Relaxed structures: C2/c Lu2SiO5(10-1) on F-43m GaSb(110)

2 cells of Lu2SiO5(10-1) on 6 of GaSb(110), with [101] along [001]; the film is strained by −0.3% and −1.3% in the plane and +0.4% along its normal. The learned potential PET-MAD placed the film on the substrate, for up to three pairs of terminations. DFT then relaxed up to 6 Å on each side of the interface, with the rest of the substrate held and the rest of the film rigid, and the same atoms of each slab alone.

The interface (66 Ga, 64 Lu, 160 O, 66 Sb and 32 Si atoms), relaxed in r2SCAN+rVV10:
388
Lattice="0 12.2194 0 -12.9606 0 0 0 0 57.6" pbc="T T F"
Sb -10.806 1.736 7.007
Sb -6.486 1.736 7.007
Sb -2.165 1.736 7.007
Sb -10.806 7.846 7.007
Sb -6.486 7.846 7.007
Sb -2.165 7.846 7.007
Ga -8.648 0.458 7.787
Ga -4.328 0.458 7.787
Ga -0.007 0.458 7.787
Ga -8.648 6.568 7.787
Ga -4.328 6.568 7.787
Ga -0.007 6.568 7.787
Ga -10.796 3.026 9.345
Ga -6.476 3.026 9.345
Ga -2.155 3.026 9.345
Ga -10.796 9.136 9.345
Ga -6.476 9.136 9.345
Ga -2.155 9.136 9.345
Sb -12.958 4.568 9.472
Sb -8.637 4.568 9.472
Sb -4.317 4.568 9.472
Sb -12.958 10.677 9.472
Sb -8.637 10.677 9.472
Sb -4.317 10.677 9.472
Ga -12.958 0.015 11.615
Ga -8.637 0.015 11.615
Ga -4.317 0.015 11.615
Sb -10.797 1.552 11.579
Sb -6.477 1.552 11.579
Sb -2.157 1.552 11.579
Ga -12.958 6.124 11.615
Ga -8.637 6.124 11.615
Ga -4.317 6.124 11.615
Sb -10.797 7.662 11.579
Sb -6.477 7.662 11.579
Sb -2.157 7.662 11.579
Ga -10.8 3.055 13.761
Ga -6.48 3.055 13.761
Ga -2.16 3.055 13.761
Sb -8.64 4.582 13.761
Sb -4.32 4.582 13.761
Sb 0 4.582 13.761
Ga -10.8 9.165 13.761
Ga -6.48 9.165 13.761
Ga -2.16 9.165 13.761
Sb -8.64 10.692 13.761
Sb -4.32 10.692 13.761
Sb 0 10.692 13.761
Ga -8.64 0 15.921
Ga -4.32 0 15.921
Ga 0 0 15.921
Sb -10.8 1.527 15.921
Sb -6.48 1.527 15.921
Sb -2.16 1.527 15.921
Ga -8.64 6.11 15.921
Ga -4.32 6.11 15.921
Ga 0 6.11 15.921
Sb -10.8 7.637 15.921
Sb -6.48 7.637 15.921
Sb -2.16 7.637 15.921
Ga -10.8 3.055 18.081
Ga -6.48 3.055 18.081
Ga -2.16 3.055 18.081
Sb -8.64 4.582 18.081
Sb -4.32 4.582 18.081
Sb 0 4.582 18.081
Ga -10.8 9.165 18.081
Ga -6.48 9.165 18.081
Ga -2.16 9.165 18.081
Sb -8.64 10.692 18.081
Sb -4.32 10.692 18.081
Sb 0 10.692 18.081
Ga -8.64 0 20.241
Ga -4.32 0 20.241
Ga 0 0 20.241
Sb -10.8 1.527 20.241
Sb -6.48 1.527 20.241
Sb -2.16 1.527 20.241
Ga -8.64 6.11 20.241
Ga -4.32 6.11 20.241
Ga 0 6.11 20.241
Sb -10.8 7.637 20.241
Sb -6.48 7.637 20.241
Sb -2.16 7.637 20.241
Ga -10.8 3.055 22.401
Ga -6.48 3.055 22.401
Ga -2.16 3.055 22.401
Sb -8.64 4.582 22.401
Sb -4.32 4.582 22.401
Sb 0 4.582 22.401
Ga -10.8 9.165 22.401
Ga -6.48 9.165 22.401
Ga -2.16 9.165 22.401
Sb -8.64 10.692 22.401
Sb -4.32 10.692 22.401
Sb 0 10.692 22.401
Sb -10.797 1.51 24.531
Sb -2.196 1.489 24.545
Ga -0.025 6.129 24.543
Sb -10.794 7.627 24.535
Sb -6.443 7.604 24.529
Sb -6.482 1.538 24.568
Ga -8.62 6.12 24.583
Ga -4.28 6.088 24.554
Sb -2.167 7.676 24.587
Ga -8.622 12.214 24.554
Ga -4.35 12.177 24.603
Ga -0.019 12.207 24.614
Ga -10.721 3.168 26.572
Sb -0.073 4.436 26.608
Ga -10.823 9.227 26.624
Ga -6.537 3.067 26.73
Sb -4.313 4.509 26.701
Sb -8.544 10.583 26.674
Ga -2.199 2.855 26.798
Sb -8.609 4.69 26.818
Ga -6.418 8.991 26.759
Ga -2.175 9.184 26.784
Sb -4.367 10.672 26.809
Sb -0.006 10.71 26.833
Ga -8.418 0.39 28.301
Ga -0.143 6.382 28.286
Ga -4.409 6.511 28.371
Sb -10.63 1.665 28.676
Ga -4.401 0.234 28.794
Sb -10.964 7.75 28.771
Ga -12.714 0.149 28.949
Ga -8.745 6.345 28.98
Sb -2.04 1.562 29.09
Sb -6.45 1.895 29.08
Sb -2.19 7.784 29.053
Sb -6.534 7.855 29.172
O -4.825 11.971 30.726
O -11.921 11.981 30.836
O -9.182 5.97 30.987
O -10.443 3.536 31.323
O -3.702 3.541 31.391
O -4.053 9.493 31.419
O -10.368 9.749 31.506
Lu -10.545 1.511 31.71
Lu -3.8 1.495 31.723
O -2.271 5.968 31.696
Lu -4 7.473 31.798
Lu -10.607 7.622 31.767
Si -11.464 10.848 31.927
Si -4.868 10.787 31.864
O -8.538 1.027 32.019
Si -9.674 4.745 31.99
O -6.093 7.162 32.079
O -12.605 7.262 32.053
O -1.849 0.998 32.179
Si -3.061 4.675 32.303
O -6.322 10.444 32.548
O -12.761 10.282 32.729
Lu -8.377 11.247 32.733
Lu -6.476 5.225 32.831
Lu -0.152 5.305 32.758
O -8.414 4.248 32.907
Lu -1.76 11.239 32.866
O -10.734 5.563 32.964
O -3.965 11.559 33.028
O -10.603 11.771 33.001
O -4.314 5.426 33.07
O -12.543 3.155 33.314
O -6.081 3.092 33.38
O -1.974 4.147 33.39
O -8.486 9.175 33.544
O -2.039 9.164 33.539
Lu -8.059 2.185 33.78
Lu -6.489 8.387 33.76
Lu -0.055 8.358 33.816
Lu -1.475 2.139 33.938
O -4.364 8.08 33.934
O -10.869 8.155 33.945
O -3.735 1.956 33.953
O -10.22 2.063 33.957
O -8.312 0.069 34.573
Si -5.091 2.635 34.587
Si -11.592 2.707 34.551
O -12.932 6.263 34.595
O -6.471 6.281 34.61
Si -3.077 8.741 34.702
Si -9.554 8.771 34.698
O -1.799 12.216 34.687
Lu -10.655 5.992 35.137
Lu -4.09 12.099 35.146
Lu -10.581 12.151 35.149
O -12.321 1.374 35.18
Lu -4.145 5.973 35.181
O -5.785 1.326 35.264
O -2.526 7.441 35.476
O -9.045 7.462 35.487
O -11.333 3.892 35.6
O -4.806 3.851 35.602
O -9.926 10.04 35.602
O -3.482 9.98 35.627
O -8.036 2.567 36.04
O -6.674 8.692 36.022
O -0.201 8.684 36.044
O -1.547 2.533 36.107
O -8.995 5.076 36.333
O -5.753 11.206 36.344
O -2.51 5.083 36.359
O -12.22 11.213 36.357
Lu -7.426 0.46 36.517
Lu -7.334 6.587 36.541
Lu -0.935 0.44 36.582
Lu -0.833 6.561 36.551
O -9.634 0.146 37.011
O -3.154 0.146 37.011
O -11.58 6.254 37.012
O -5.099 6.254 37.012
Si -8.38 3.77 37.075
Si -1.9 3.77 37.075
Si -12.835 9.879 37.075
Si -6.355 9.879 37.075
Lu -11.378 4.165 37.776
Lu -4.897 4.165 37.776
Lu -9.838 10.276 37.777
Lu -3.358 10.276 37.777
O -7.637 10.518 37.85
O -1.157 10.518 37.85
O -7.098 4.409 37.851
O -0.618 4.409 37.851
O -9.391 3.283 38.243
O -2.911 3.283 38.243
O -11.825 9.39 38.243
O -5.345 9.39 38.243
O -11.831 2.092 38.363
O -5.351 2.092 38.363
O -9.384 8.204 38.369
O -2.903 8.204 38.369
O -7.643 0.973 38.767
O -1.163 0.973 38.767
Lu -9.84 1.211 38.838
Lu -3.36 1.211 38.838
O -7.093 7.077 38.767
O -0.613 7.077 38.767
Lu -11.375 7.321 38.837
Lu -4.894 7.321 38.837
Si -12.838 1.609 39.537
Si -6.358 1.609 39.537
Si -8.376 7.716 39.54
Si -1.896 7.716 39.54
O -11.576 5.233 39.603
O -5.096 5.233 39.603
O -9.637 11.341 39.605
O -3.156 11.341 39.605
Lu -7.339 4.913 40.071
Lu -0.859 4.913 40.071
Lu -7.394 11.019 40.072
Lu -0.914 11.019 40.072
O -12.231 0.285 40.26
O -5.75 0.285 40.26
O -8.983 6.395 40.265
O -2.503 6.395 40.265
O -6.688 2.814 40.548
O -0.208 2.814 40.548
O -8.041 8.922 40.548
O -1.56 8.922 40.548
O -9.936 1.508 41.019
O -3.456 1.508 41.019
O -11.279 7.618 41.018
O -4.799 7.618 41.018
O -8.988 4.034 41.303
O -2.507 4.034 41.303
O -12.225 10.145 41.302
O -5.745 10.145 41.302
Lu -10.631 5.521 41.495
Lu -4.151 5.521 41.495
Lu -10.584 11.628 41.497
Lu -4.103 11.628 41.497
Si -9.595 2.711 42.027
Si -3.115 2.711 42.027
O -12.874 5.197 41.963
O -6.394 5.197 41.963
Si -11.62 8.822 42.027
Si -5.14 8.822 42.027
O -8.339 11.306 41.964
O -1.859 11.306 41.964
Lu -6.598 3.108 42.73
Lu -0.117 3.108 42.73
Lu -8.138 9.217 42.728
Lu -1.657 9.217 42.728
O -10.877 3.35 42.802
O -4.397 3.35 42.802
O -10.338 9.461 42.803
O -3.858 9.461 42.803
O -8.585 2.223 43.195
O -2.104 2.223 43.195
O -12.631 8.334 43.195
O -6.151 8.334 43.195
O -12.624 1.036 43.321
O -6.143 1.036 43.321
O -8.591 7.144 43.316
O -2.111 7.144 43.316
O -10.883 6.024 43.719
O -4.403 6.024 43.719
O -10.333 12.128 43.719
O -3.853 12.128 43.719
Lu -8.134 0.153 43.789
Lu -1.654 0.153 43.789
Lu -6.6 6.263 43.79
Lu -0.12 6.263 43.79
Si -11.616 0.549 44.493
Si -5.136 0.549 44.493
Si -9.598 6.661 44.49
Si -3.118 6.661 44.49
O -12.877 4.173 44.557
O -6.397 4.173 44.557
O -8.336 10.285 44.555
O -1.856 10.285 44.555
Lu -10.634 3.852 45.024
Lu -4.154 3.852 45.024
Lu -10.579 9.965 45.024
Lu -4.099 9.965 45.024
O -8.966 5.349 45.203
O -2.486 5.349 45.203
O -12.248 11.459 45.208
O -5.767 11.459 45.208
O -11.272 1.727 45.538
O -4.792 1.727 45.538
O -9.936 7.84 45.537
O -3.455 7.84 45.537
O -8.092 0.435 45.96
O -1.611 0.435 45.96
O -6.641 6.544 45.961
O -0.161 6.544 45.961
O -8.984 2.97 46.224
O -2.504 2.97 46.224
O -12.229 9.079 46.222
O -5.749 9.079 46.222
Lu -7.324 4.441 46.442
Lu -0.843 4.441 46.442
Lu -7.41 10.551 46.44
Lu -0.93 10.551 46.44
Si -8.375 1.657 46.943
Si -1.894 1.657 46.943
Si -12.836 7.766 46.942
Si -6.355 7.766 46.942
O -11.485 4.215 47.002
O -5.005 4.215 47.002
O -9.73 10.324 47.003
O -3.25 10.324 47.003
O -7.027 2.286 47.619
O -0.547 2.286 47.619
O -7.703 8.395 47.62
O -1.222 8.395 47.62
Lu -11.338 2.079 47.827
Lu -4.857 2.079 47.827
Lu -9.874 8.187 47.827
Lu -3.393 8.187 47.827
O -9.331 1.272 48.197
O -2.851 1.272 48.197
O -11.879 7.38 48.195
O -5.399 7.38 48.195
O -7.233 5.039 48.513
O -0.753 5.039 48.513
O -7.502 11.152 48.511
O -1.021 11.152 48.511
O -11.64 0.106 48.905
O -5.16 0.106 48.905
Lu -11.529 5.22 48.851
Lu -5.049 5.22 48.851
O -9.571 6.217 48.911
O -3.091 6.217 48.911
Lu -9.684 11.328 48.851
Lu -3.204 11.328 48.851
O -11.819 3.234 49.587
O -5.339 3.234 49.587
O -9.392 9.342 49.588
O -2.912 9.342 49.588
Si -8.239 5.644 49.702
Si -1.759 5.644 49.702
Si -6.491 11.755 49.697
Si -0.011 11.755 49.697
Lu -7.371 2.734 49.789
Lu -0.891 2.734 49.789
Lu -7.361 8.843 49.789
Lu -0.881 8.843 49.789
O -7.327 0.721 50.402
O -0.847 0.721 50.402
O -7.398 6.829 50.402
O -0.918 6.829 50.402
O -8.575 4.304 50.534
O -2.094 4.304 50.534
O -12.633 10.412 50.524
O -6.153 10.412 50.524

The strained slab of C2/c Lu2SiO5(10-1) alone (64 Lu, 160 O and 32 Si atoms), relaxed in r2SCAN+rVV10:
256
Lattice="0 12.2194 0 -12.9606 0 0 0 0 33.6" pbc="T T F"
O -9.367 6.051 7.165
O -2.887 6.051 7.165
O -11.834 12.161 7.157
O -5.354 12.161 7.157
O -10.481 3.487 7.255
O -4.001 3.487 7.255
O -10.723 9.597 7.257
O -4.243 9.597 7.257
Lu -10.562 1.487 7.834
Lu -4.081 1.487 7.834
Lu -10.645 7.597 7.835
Lu -4.165 7.597 7.835
Si -9.735 4.711 7.986
Si -3.255 4.711 7.986
Si -11.473 10.821 7.982
Si -4.993 10.821 7.982
O -8.546 1.03 8.075
O -2.066 1.03 8.075
O -12.662 7.141 8.074
O -6.182 7.141 8.074
O -8.432 4.175 8.847
O -1.952 4.175 8.847
Lu -6.491 5.183 8.819
Lu -0.011 5.182 8.819
O -12.779 10.286 8.84
O -6.298 10.286 8.84
Lu -8.241 11.291 8.821
Lu -1.761 11.291 8.821
O -10.806 5.33 9.106
O -4.326 5.33 9.106
O -10.406 11.441 9.107
O -3.926 11.441 9.107
O -12.598 3.03 9.429
O -6.118 3.03 9.429
O -8.611 9.139 9.434
O -2.13 9.139 9.434
Lu -8.102 2.193 9.818
Lu -1.622 2.193 9.818
Lu -6.625 8.305 9.816
Lu -0.145 8.305 9.816
O -10.272 1.974 9.976
O -3.792 1.974 9.976
O -10.937 8.084 9.975
O -4.457 8.084 9.975
O -8.264 0.075 10.635
O -1.783 0.075 10.635
O -12.949 6.187 10.633
O -6.469 6.187 10.633
Si -11.619 2.616 10.656
Si -5.139 2.616 10.656
Si -9.592 8.725 10.659
Si -3.112 8.725 10.659
Lu -10.65 5.941 11.175
Lu -4.169 5.941 11.175
Lu -10.564 12.052 11.174
Lu -4.083 12.052 11.174
O -12.234 1.291 11.361
O -5.753 1.291 11.361
O -8.983 7.401 11.368
O -2.502 7.401 11.368
O -11.314 3.834 11.647
O -4.833 3.834 11.647
O -9.901 9.945 11.648
O -3.42 9.945 11.648
O -8.037 2.533 12.062
O -1.557 2.533 12.062
O -6.696 8.642 12.061
O -0.215 8.642 12.061
O -8.995 5.043 12.372
O -2.514 5.043 12.372
O -12.218 11.153 12.374
O -5.738 11.153 12.374
Lu -7.407 0.424 12.565
Lu -0.926 0.424 12.565
Lu -7.326 6.533 12.563
Lu -0.846 6.533 12.563
O -9.634 0.101 13.036
O -3.154 0.101 13.036
O -11.579 6.209 13.036
O -5.099 6.209 13.036
Si -8.38 3.725 13.099
Si -1.9 3.725 13.099
Si -12.835 9.834 13.099
Si -6.355 9.834 13.099
Lu -11.378 4.12 13.801
Lu -4.897 4.12 13.801
Lu -9.838 10.231 13.802
Lu -3.357 10.231 13.802
O -7.098 4.364 13.876
O -0.618 4.364 13.876
O -7.637 10.473 13.875
O -1.157 10.473 13.875
O -9.391 3.238 14.268
O -2.911 3.238 14.268
O -11.825 9.345 14.268
O -5.344 9.345 14.268
O -11.831 2.047 14.388
O -5.351 2.047 14.388
O -9.383 8.159 14.394
O -2.903 8.159 14.394
O -7.643 0.928 14.791
O -1.163 0.928 14.791
O -7.093 7.032 14.791
O -0.613 7.032 14.791
Lu -9.84 1.166 14.863
Lu -3.36 1.166 14.863
Lu -11.374 7.276 14.861
Lu -4.894 7.276 14.861
Si -12.838 1.564 15.562
Si -6.358 1.564 15.562
O -11.576 5.188 15.627
O -5.096 5.188 15.627
Si -8.376 7.672 15.565
Si -1.895 7.672 15.565
O -9.637 11.296 15.629
O -3.156 11.296 15.629
Lu -7.339 4.868 16.096
Lu -0.858 4.868 16.096
Lu -7.394 10.974 16.097
Lu -0.914 10.974 16.097
O -12.231 0.24 16.285
O -5.75 0.24 16.285
O -8.983 6.35 16.289
O -2.503 6.35 16.289
O -6.688 2.769 16.572
O -0.208 2.769 16.572
O -8.041 8.877 16.573
O -1.56 8.877 16.573
O -9.936 1.463 17.044
O -3.456 1.463 17.044
O -11.279 7.573 17.043
O -4.799 7.573 17.043
O -8.987 3.989 17.328
O -2.507 3.989 17.328
O -12.225 10.1 17.326
O -5.745 10.1 17.326
Lu -10.631 5.476 17.52
Lu -4.151 5.476 17.52
Lu -10.583 11.583 17.522
Lu -4.103 11.583 17.522
O -12.874 5.153 17.988
O -6.394 5.153 17.988
O -8.339 11.261 17.989
O -1.859 11.261 17.989
Si -9.595 2.666 18.052
Si -3.114 2.666 18.052
Si -11.62 8.777 18.052
Si -5.14 8.777 18.052
Lu -6.598 3.063 18.754
Lu -0.117 3.063 18.754
O -10.877 3.306 18.827
O -4.397 3.306 18.827
Lu -8.137 9.172 18.753
Lu -1.657 9.172 18.753
O -10.338 9.416 18.828
O -3.858 9.416 18.828
O -8.585 2.178 19.22
O -2.104 2.178 19.22
O -12.631 8.29 19.22
O -6.151 8.29 19.22
O -12.623 0.991 19.346
O -6.143 0.991 19.346
O -8.591 7.099 19.341
O -2.11 7.099 19.341
O -10.883 5.98 19.744
O -4.403 5.98 19.744
O -10.333 12.083 19.744
O -3.853 12.083 19.744
Lu -8.134 0.108 19.814
Lu -1.654 0.108 19.814
Lu -6.6 6.218 19.815
Lu -0.12 6.218 19.815
Si -11.616 0.504 20.517
Si -5.136 0.504 20.517
Si -9.598 6.616 20.515
Si -3.117 6.616 20.515
O -12.877 4.128 20.582
O -6.396 4.128 20.582
O -8.336 10.24 20.58
O -1.856 10.24 20.58
Lu -10.634 3.807 21.049
Lu -4.154 3.807 21.049
Lu -10.579 9.92 21.048
Lu -4.099 9.92 21.048
O -8.966 5.304 21.227
O -2.486 5.304 21.227
O -12.247 11.414 21.232
O -5.767 11.414 21.232
O -11.272 1.682 21.563
O -4.792 1.682 21.563
O -9.935 7.795 21.561
O -3.455 7.795 21.561
O -8.092 0.39 21.985
O -1.611 0.39 21.985
O -6.641 6.499 21.985
O -0.161 6.499 21.985
O -8.984 2.925 22.249
O -2.504 2.925 22.249
O -12.229 9.034 22.246
O -5.748 9.034 22.246
Lu -7.323 4.396 22.467
Lu -0.843 4.396 22.467
Lu -7.41 10.506 22.465
Lu -0.93 10.506 22.465
Si -8.375 1.612 22.968
Si -1.894 1.612 22.968
O -11.485 4.17 23.027
O -5.005 4.17 23.027
Si -12.835 7.721 22.966
Si -6.355 7.721 22.966
O -9.73 10.279 23.028
O -3.25 10.279 23.028
O -7.027 2.241 23.644
O -0.547 2.241 23.644
O -7.703 8.35 23.645
O -1.222 8.35 23.645
Lu -11.337 2.034 23.852
Lu -4.857 2.034 23.852
Lu -9.873 8.142 23.852
Lu -3.393 8.142 23.852
O -9.331 1.227 24.222
O -2.851 1.227 24.222
O -11.879 7.335 24.22
O -5.399 7.335 24.22
O -7.233 4.994 24.537
O -0.752 4.994 24.537
O -7.501 11.107 24.536
O -1.021 11.107 24.536
O -11.64 0.062 24.93
O -5.16 0.062 24.93
Lu -11.529 5.175 24.875
Lu -5.049 5.175 24.875
O -9.571 6.172 24.936
O -3.09 6.172 24.936
Lu -9.684 11.284 24.876
Lu -3.204 11.284 24.876
O -11.819 3.189 25.612
O -5.339 3.189 25.612
O -9.392 9.297 25.613
O -2.912 9.297 25.613
Si -8.239 5.6 25.727
Si -1.759 5.6 25.727
Si -6.491 11.71 25.722
Si -0.01 11.71 25.722
Lu -7.371 2.689 25.813
Lu -0.891 2.689 25.813
Lu -7.361 8.798 25.814
Lu -0.881 8.798 25.814
O -7.327 0.676 26.426
O -0.847 0.676 26.426
O -7.398 6.784 26.426
O -0.918 6.784 26.426
O -12.633 10.367 26.548
O -6.152 10.367 26.548
O -8.574 4.259 26.558
O -2.094 4.259 26.558
